Relaxed surfaces of TaZr2Si2 (P4/mbm)

Miller indices refer to the conventional cell with roughly a = 6.9 Å, c = 3.7 Å. A slab's termination, or an adsorbate's site, needn't be the most stable one. Unless it was free, the lattice is the bulk crystal's, which may come from another functional.

A (211) slab (40 Si, 20 Ta and 40 Zr atoms), relaxed in r2SCAN:
100
Lattice="10.1585 0 0 -4.6285 14.6175 0 0 0 26.8664" pbc="T T F"
Ta 0.447 0.127 7.972
Si 7.326 6.719 8.324
Si -0.077 14.017 8.293
Si 3.329 3.032 8.372
Zr -0.154 6.301 8.408
Si 6.096 10.313 8.353
Zr 2.619 13.606 8.4
Si 8.409 1.496 8.743
Zr 5.031 5.312 8.706
Zr -2.363 12.561 8.676
Si 0.964 8.846 8.842
Zr 3.342 10.197 8.803
Zr 0.566 2.915 8.855
Ta 7.938 4.159 8.871
Si 2.234 5.066 8.939
Ta 0.603 11.474 8.891
Si 4.991 12.422 8.855
Zr 5.63 1.867 9.155
Zr -1.765 9.168 9.172
Ta 2.667 0.842 9.701
Ta 5.611 8.207 9.873
Zr 2.651 7.194 10.561
Zr 5.407 14.468 10.665
Si 7.274 0.313 10.752
Si 6.129 3.945 10.783
Si -0.107 7.632 10.758
Si -1.264 11.246 10.791
Ta 0.443 4.972 11.031
Zr 7.74 6.25 11.017
Ta 3.192 12.268 11.015
Zr 0.33 13.562 11.011
Zr 3.356 3.721 11.132
Zr 6.103 11.036 11.117
Si 4.959 6.016 11.344
Si 3.82 9.633 11.338
Si 1.058 2.324 11.377
Si -2.419 13.306 11.364
Zr 8.424 2.728 11.483
Zr 1.026 10.042 11.49
Ta 5.532 1.762 12.259
Ta -1.871 9.063 12.254
Zr 2.651 0.759 13.042
Zr 5.403 8.066 13.038
Si -1.284 4.816 13.127
Si 2.642 8.455 13.121
Si 1.476 12.126 13.125
Si -0.118 1.162 13.155
Ta 3.216 5.843 13.433
Zr 0.339 7.085 13.357
Ta 5.981 13.152 13.433
Zr 3.103 14.392 13.366
Zr 6.092 4.601 13.51
Zr -1.301 11.911 13.5
Si 3.789 3.231 13.746
Si 7.715 6.87 13.74
Si 6.55 10.524 13.711
Si 0.327 14.178 13.741
Zr 1.028 3.62 13.829
Zr 3.78 10.927 13.824
Ta 8.302 2.623 14.612
Ta 0.899 9.924 14.607
Zr 5.405 1.644 15.376
Zr -1.993 8.959 15.383
Si 2.611 2.053 15.529
Si 1.472 5.671 15.522
Si 5.374 9.363 15.49
Si 4.222 12.998 15.502
Zr 0.328 0.65 15.749
Zr 3.075 7.966 15.734
Zr -1.309 5.436 15.849
Ta 5.988 6.715 15.835
Zr 1.473 12.742 15.855
Ta -1.389 14.036 15.851
Si 7.696 0.441 16.076
Si 6.538 4.054 16.108
Si 0.302 7.742 16.084
Si -0.842 11.373 16.114
Zr -3.604 11.836 16.201
Zr 3.781 4.492 16.305
Ta 0.821 3.479 16.993
Ta 3.765 10.845 17.166
Zr 8.196 2.519 17.694
Zr 0.801 9.819 17.711
Si 4.197 6.621 17.927
Ta 5.828 0.213 17.976
Si 5.467 2.841 18.024
Ta -1.506 7.527 17.996
Zr 5.865 8.771 18.012
Si -3.188 13.881 18.011
Zr 3.09 1.489 18.063
Si -1.978 10.19 18.123
Zr 1.401 6.374 18.16
Zr 4.166 13.743 18.19
Si 0.335 1.374 18.513
Si -0.895 4.967 18.543
Zr 6.586 5.386 18.458
Si 3.103 8.654 18.494
Zr -0.816 12.698 18.467
Si 1.88 12.286 18.573
Ta 5.985 11.559 18.894

A (211) slab (20 Si, 10 Ta and 20 Zr atoms), relaxed in r2SCAN with the first 17 atoms held:
50
Lattice="7.8143 0 0 -3.5945 9.5013 0 0 0 26.0953" pbc="T T F"
Ta 2.423 6.829 11.475
Zr 4.375 4.482 12.247
Si 4.974 1.743 12.368
Si -1.629 8.873 12.364
Zr 7.073 0.072 12.602
Ta -0.586 3.216 12.662
Zr -0.431 6.361 12.722
Si 1.668 4.69 12.956
Si 4.677 7.061 12.96
Zr 2.268 1.951 13.078
Ta 0.625 9.105 13.849
Zr 2.578 6.758 14.62
Si 0.169 1.648 14.738
Si 3.177 4.02 14.742
Zr 5.276 2.348 14.975
Ta 5.431 5.493 15.035
Zr -2.228 8.637 15.095
Si 4.964 6.755 7.55
Si 2.022 4.32 7.598
Zr -3.423 9.41 7.642
Zr -0.723 5.089 7.93
Zr 3.141 1.809 8.043
Si 5.218 0.042 8.076
Ta -0.711 8.274 8.119
Si 0.521 2.562 8.176
Zr 2.28 6.873 8.398
Ta 4.179 4.616 9.097
Zr 6.172 2.206 9.798
Si 0.155 6.609 10.002
Si 3.134 8.975 9.99
Zr -2.569 7.306 10.249
Ta 1.219 0.923 10.261
Zr 1.358 4.094 10.36
Si 3.472 2.439 10.581
Si -1.36 4.789 10.568
Zr 0.478 9.183 10.72
Si -0.108 6.967 15.335
Si 2.867 9.323 15.316
Zr 0.449 4.232 15.433
Ta 2.35 1.971 16.407
Zr 0.748 9.04 16.948
Si 6.22 3.88 17.238
Ta 3.728 7.694 17.231
Zr 3.576 4.675 17.259
Zr 7.317 1.307 17.423
Si 1.411 6.322 17.361
Si 4.628 2.106 17.731
Zr -1.356 6.524 17.689
Si -1.921 9.196 17.803
Ta 0.907 3.795 18.131

A (201) slab (20 Si, 10 Ta and 20 Zr atoms), relaxed in r2SCAN:
50
Lattice="6.857 0 0 0 10.1585 0 0 0 26.3874" pbc="T T F"
Si 4.366 3.369 7.477
Si 5.919 8.448 7.477
Zr 4.632 0.586 7.856
Zr 5.653 5.665 7.856
Ta 6.81 2.916 8.354
Ta 3.476 7.995 8.354
Zr 2.234 4.979 8.546
Zr 1.195 10.059 8.546
Si 2.539 2.236 8.606
Si 0.89 7.316 8.606
Si 6.003 1.059 10.05
Si 4.282 6.139 10.05
Zr 4.595 3.336 10.312
Zr 5.691 8.416 10.312
Ta 3.424 0.434 10.616
Ta 0.005 5.513 10.616
Zr 1.227 2.65 11.044
Zr 2.201 7.729 11.044
Si 2.566 4.967 11.3
Si 0.863 10.046 11.3
Si 6.003 3.798 12.558
Si 4.282 8.877 12.558
Zr 5.668 1.017 12.82
Zr 4.618 6.096 12.82
Ta 3.429 3.216 13.194
Ta 0 8.295 13.194
Zr 2.239 0.335 13.567
Zr 1.189 5.415 13.567
Si 0.854 2.634 13.829
Si 2.575 7.713 13.829
Si 4.291 1.465 15.088
Si 5.994 6.544 15.088
Zr 5.63 3.782 15.344
Zr 4.656 8.861 15.344
Ta 6.852 0.918 15.771
Ta 3.433 5.997 15.771
Zr 2.262 3.095 16.076
Zr 1.166 8.174 16.076
Si 2.575 0.293 16.337
Si 0.854 5.372 16.337
Zr 4.623 1.452 17.842
Si 4.318 4.195 17.782
Zr 5.663 6.531 17.842
Si 5.967 9.274 17.782
Ta 0.047 3.516 18.033
Ta 3.381 8.595 18.033
Zr 1.204 0.767 18.531
Zr 2.225 5.846 18.531
Si 2.491 3.063 18.91
Si 0.938 8.142 18.91

A (111) slab (16 Si, 8 Ta and 16 Zr atoms), relaxed in r2SCAN with the first 16 atoms held:
40
Lattice="7.8143 0 0 1.7972 7.6048 0 0 0 26.561" pbc="T T F"
Zr 4.065 6.308 11.353
Si 1.966 4.647 11.653
Zr 1.366 2.007 12.392
Ta 4.22 3.339 12.392
Zr 7.073 4.67 12.392
Ta 9.026 7.141 12.392
Si 6.474 2.031 13.131
Zr 4.375 0.37 13.43
Si 4.974 5.477 13.874
Si 3.465 7.384 13.874
Zr 2.268 4.886 14.319
Si 7.983 3.225 14.618
Zr 7.383 0.585 15.357
Ta 2.423 1.917 15.357
Zr 5.276 3.248 15.357
Ta 7.228 5.719 15.357
Zr 7.952 3.201 7.69
Si 6.791 0.763 7.955
Si 5.313 2.631 7.955
Zr 4.068 0.127 8.455
Si 3.721 6.035 8.605
Ta 1.164 0.927 9.446
Zr 3.16 3.413 9.414
Ta 5.975 4.722 9.446
Zr 8.854 6.092 9.414
Si 8.267 3.449 10.201
Zr 6.172 1.792 10.492
Si 3.452 1.195 10.9
Si 6.762 6.887 10.9
Si 4.72 0.643 16.081
Zr 4.406 6.578 16.345
Si 3.2 4.077 16.888
Si 1.695 5.979 16.888
Zr 8.318 3.49 17.249
Si 6.245 1.85 17.846
Ta 0.773 0.501 18.122
Ta 5.471 4.44 18.122
Zr 3.448 1.758 18.196
Zr 7.31 6.754 18.196
Si 4.713 6.821 19.063

A (100) slab (16 Si, 8 Ta and 16 Zr atoms), relaxed in r2SCAN:
40
Lattice="3.7476 0 0 0 13.7141 0 0 0 28.7141" pbc="T T F"
Ta 0 13.676 7.744
Si 0 11.17 8.291
Si 0 4.117 8.389
Zr 1.874 2.201 8.654
Zr 1.874 9.296 8.814
Zr 1.874 5.595 9.665
Zr 1.874 12.552 9.73
Si 0 7.749 10.012
Si 0 0.895 10.104
Ta 0 10.287 10.929
Ta 0 3.413 10.958
Si 0 5.993 11.715
Si 0 12.868 11.822
Zr 1.874 1.202 12.146
Zr 1.874 8.04 12.11
Zr 1.874 4.643 13.139
Zr 1.874 11.492 13.164
Si 0 2.563 13.512
Si 0 9.422 13.489
Ta 0 6.85 14.317
Ta 0 0.007 14.397
Si 0 4.294 15.202
Si 0 11.149 15.225
Zr 1.874 2.215 15.575
Zr 1.874 9.08 15.55
Zr 1.874 5.655 16.568
Zr 1.874 12.531 16.604
Si 0 7.703 16.892
Si 0 0.864 17
Ta 0 3.444 17.756
Ta 0 10.284 17.785
Si 0 5.962 18.61
Si 0 12.822 18.702
Zr 1.874 1.262 19.049
Zr 1.874 8.019 18.984
Zr 1.874 11.275 19.9
Zr 1.874 4.656 20.06
Si 0 2.74 20.325
Si 0 9.401 20.423
Ta 0 6.895 20.97

A (221) slab (24 Si, 12 Ta and 24 Zr atoms), relaxed in r2SCAN:
60
Lattice="9.6973 0 0 4.8487 8.9267 0 0 0 27.2132" pbc="T T F"
Si 7.194 4.216 7.437
Zr 5.654 6.43 7.769
Zr 7.246 1.706 8.243
Si 10.882 8.089 8.514
Si 13.298 8.106 8.466
Ta 4.905 3.776 8.664
Ta 9.544 3.859 8.692
Zr 12.183 5.657 8.985
Si 2.36 2.956 9.22
Si 7.313 7.553 9.494
Zr 0.689 0.736 9.568
Zr 4.155 0.796 9.571
Zr 7.268 4.87 10.165
Ta 9.724 6.747 10.451
Ta 4.847 6.784 10.539
Si 6.052 2.362 10.593
Si 8.496 2.359 10.568
Zr 12.122 8.785 10.967
Si 2.412 1.693 11.528
Zr 4.101 3.903 11.588
Zr 10.43 3.911 11.555
Si 12.111 6.155 11.577
Zr 7.271 7.995 12.178
Ta 4.844 1.026 12.583
Ta 9.697 1.021 12.573
Si 6.06 5.494 12.603
Si 8.503 5.507 12.6
Zr 7.282 3.005 13.02
Si 7.28 0.37 13.598
Si 12.115 4.828 13.615
Zr 4.114 7.055 13.589
Zr 10.432 7.07 13.624
Zr 2.415 2.193 14.193
Ta 4.854 4.172 14.63
Ta 9.698 4.177 14.64
Si 6.043 8.618 14.613
Si 8.486 8.631 14.61
Zr 7.275 6.13 15.035
Zr 5.596 1.295 15.625
Si 12.132 7.97 15.636
Zr 8.965 1.287 15.658
Si 7.285 3.505 15.685
Zr 12.122 5.34 16.246
Si 3.645 2.836 16.62
Si 10.898 2.84 16.645
Ta 9.699 7.341 16.675
Ta 4.822 7.378 16.762
Zr 2.43 0.328 17.048
Zr 5.543 4.403 17.642
Zr 9.009 4.462 17.645
Si 7.233 6.572 17.72
Si 7.338 2.243 17.993
Zr 12.061 8.468 18.228
Ta 9.85 1.339 18.522
Ta 4.792 1.423 18.549
Si 3.664 6.036 18.7
Si 10.945 6.019 18.747
Zr 2.451 3.492 18.97
Zr 8.892 7.695 19.444
Si 2.503 0.983 19.776

A (310) slab (20 Si, 10 Ta and 20 Zr atoms), relaxed in r2SCAN:
50
Lattice="3.7476 0 0 0 21.6839 0 0 0 24.7542" pbc="T T F"
Si 0 19.348 7.586
Zr 1.874 12.911 7.697
Si 0 7.009 7.94
Zr 1.874 8.978 7.852
Si 0 1.694 7.963
Ta 0 15.149 8.143
Ta 0 4.311 8.257
Zr 1.874 21.204 8.316
Si 0 10.875 8.485
Zr 1.874 17.624 8.453
Si 0 13.032 9.668
Zr 1.874 6.154 9.751
Zr 1.874 2.625 9.881
Si 0 0.549 10.132
Ta 0 8.681 10.161
Si 0 16.8 10.223
Ta 0 19.505 10.225
Zr 1.874 11.199 10.603
Zr 1.874 14.741 10.569
Si 0 4.32 10.809
Si 0 6.511 11.838
Zr 1.874 21.358 11.893
Zr 1.874 17.757 12.087
Si 0 10.31 12.333
Ta 0 2.168 12.377
Ta 0 13.01 12.377
Si 0 15.711 12.421
Zr 1.874 8.263 12.667
Zr 1.874 4.662 12.862
Si 0 19.509 12.916
Si 0 0.017 13.946
Zr 1.874 11.279 14.185
Zr 1.874 14.822 14.151
Ta 0 6.516 14.529
Si 0 9.22 14.532
Si 0 3.788 14.622
Ta 0 17.34 14.593
Zr 1.874 1.712 14.873
Zr 1.874 19.867 15.003
Si 0 12.988 15.086
Zr 1.874 8.396 16.301
Si 0 15.145 16.269
Zr 1.874 4.817 16.438
Ta 0 0.026 16.497
Ta 0 10.872 16.611
Si 0 2.643 16.791
Si 0 19.012 16.815
Zr 1.874 17.043 16.903
Zr 1.874 13.11 17.057
Si 0 6.673 17.168

A (301) slab (24 Si, 12 Ta and 24 Zr atoms), relaxed in r2SCAN with the first 23 atoms held:
60
Lattice="6.857 0 0 0 13.1688 0 0 0 26.6588" pbc="T T F"
Zr 1.201 10.038 11.304
Zr 5.656 5.588 11.403
Ta 3.429 7.813 11.353
Si 4.288 3.276 11.595
Si 0.86 7.365 12.087
Ta 0 2.828 12.329
Zr 2.228 5.053 12.28
Zr 4.629 0.603 12.378
Si 5.997 11.46 12.571
Si 2.569 2.381 13.063
Zr 1.201 0.069 13.255
Ta 3.429 11.012 13.305
Zr 5.656 8.788 13.354
Si 4.288 6.476 13.546
Si 0.86 10.565 14.039
Zr 2.228 8.253 14.231
Zr 4.629 3.803 14.33
Ta 0 6.028 14.28
Si 5.997 1.491 14.522
Si 2.569 5.58 15.015
Zr 1.201 3.268 15.207
Ta 3.429 1.043 15.256
Zr 5.656 11.987 15.305
Si 4.354 10.085 7.667
Zr 5.767 12.328 7.669
Si 0.748 0.974 8.163
Zr 2.184 11.884 8.41
Si 5.897 5.082 8.621
Zr 4.593 7.414 8.584
Ta 6.799 9.807 8.618
Si 2.523 9.19 9.007
Zr 1.181 6.865 9.378
Zr 5.722 2.398 9.481
Ta 3.459 4.832 9.592
Si 4.288 0.088 9.664
Si 0.873 4.208 10.014
Zr 2.21 1.865 10.303
Ta 6.844 12.749 10.395
Zr 4.578 10.58 10.469
Si 5.992 8.29 10.635
Si 2.559 12.369 11.105
Si 4.302 9.669 15.486
Si 0.854 0.567 15.978
Zr 2.279 11.451 16.143
Zr 4.648 6.993 16.299
Ta 0.011 9.268 16.254
Si 5.991 4.635 16.581
Si 2.578 8.755 16.908
Zr 1.182 6.472 17.14
Zr 5.656 2.007 17.222
Ta 3.368 4.255 17.162
Si 4.336 12.851 17.624
Zr 2.229 1.436 18.024
Si 0.927 3.759 17.978
Ta 0.074 12.224 17.997
Zr 4.651 10.146 18.189
Si 6.032 7.846 18.556
Ta 3.491 7.293 18.787
Si 2.496 11.904 18.931
Zr 1.231 9.542 18.989
